Relaxed surfaces of NiBe3 (Fm-3m)

Miller indices refer to the conventional cell with roughly a = 5.1 Å. A slab's termination, or an adsorbate's site, needn't be the most stable one. Unless it was free, the lattice is the bulk crystal's, which may come from another functional.

A (110) slab (12 Be and 4 Ni atoms), relaxed in RPBE:
16
Lattice="3.6629 0 0 0 5.1801 0 0 0 19.4743" pbc="T T F"
Be 1.831 1.218 6.861
Be 1.831 3.962 6.861
Ni 0 0 7.117
Be 0 2.59 7.136
Be 1.831 0 8.739
Ni 1.831 2.59 8.652
Be 0 1.257 8.945
Be 0 3.923 8.945
Be 1.831 1.333 10.529
Be 1.831 3.847 10.529
Be 0 2.59 10.735
Ni 0 0 10.822
Be 1.831 0 12.338
Ni 1.831 2.59 12.357
Be 0 1.372 12.613
Be 0 3.808 12.613

A (110) slab with H added as an adsorbate (24 Be, 1 H and 8 Ni atoms), relaxed in RPBE with the first 16 atoms held:
33
Lattice="3.6629 5.1801 0 -3.6629 5.1801 0 0 0 19.4743" pbc="T T F"
Be -1.831 3.962 5.611
Be 1.831 3.962 5.611
Be -1.831 6.398 5.611
Be 1.831 6.398 5.611
Ni 0 0 5.867
Be 0 2.59 5.886
Ni 0 5.18 5.867
Be 0 7.77 5.886
Ni -1.831 2.59 7.402
Ni 1.831 2.59 7.402
Be -1.831 5.18 7.489
Be 1.831 5.18 7.489
Be 0 1.257 7.695
Be 0 3.923 7.695
Be 0 6.437 7.695
Be 0 9.103 7.695
Be -1.83 3.859 9.245
Be 1.867 3.852 9.274
Be -1.805 6.502 9.289
Be 1.839 6.519 9.353
Be 0.011 2.623 9.523
Be 0.018 7.786 9.492
Ni 0.009 5.133 9.573
Ni -3.636 5.174 9.627
Ni 1.788 2.549 11.112
Be 1.802 5.143 11.109
Be -1.811 5.165 11.135
Ni -1.853 2.715 11.157
Be 0.027 6.559 11.304
Be -0.066 1.358 11.363
Be -0.115 8.972 11.361
Be 0.01 3.846 11.457
H -1.426 3.959 12.201

A (110) slab with H added as an adsorbate (24 Be, 1 H and 8 Ni atoms), relaxed in RPBE with the first 16 atoms held:
33
Lattice="3.6629 5.1801 0 -3.6629 5.1801 0 0 0 19.4743" pbc="T T F"
Be -1.831 3.962 5.611
Be 1.831 3.962 5.611
Be -1.831 6.398 5.611
Be 1.831 6.398 5.611
Ni 0 0 5.867
Be 0 2.59 5.886
Ni 0 5.18 5.867
Be 0 7.77 5.886
Ni -1.831 2.59 7.402
Ni 1.831 2.59 7.402
Be -1.831 5.18 7.489
Be 1.831 5.18 7.489
Be 0 1.257 7.695
Be 0 3.923 7.695
Be 0 6.437 7.695
Be 0 9.103 7.695
Be -1.897 3.849 9.26
Be 1.841 3.854 9.297
Be -1.822 6.506 9.297
Be 1.766 6.511 9.26
Be -0.037 2.59 9.487
Be -0.044 7.77 9.521
Ni -0.017 0.077 9.626
Ni -0.017 5.103 9.626
Be -1.834 5.123 11.101
Be 1.829 5.237 11.101
Ni 1.804 7.77 11.072
Ni 1.83 2.59 11.151
Be 0 6.541 11.35
Be 0 8.999 11.35
Be -0.005 1.407 11.463
Be -0.005 3.774 11.463
H 0.752 2.59 12.358
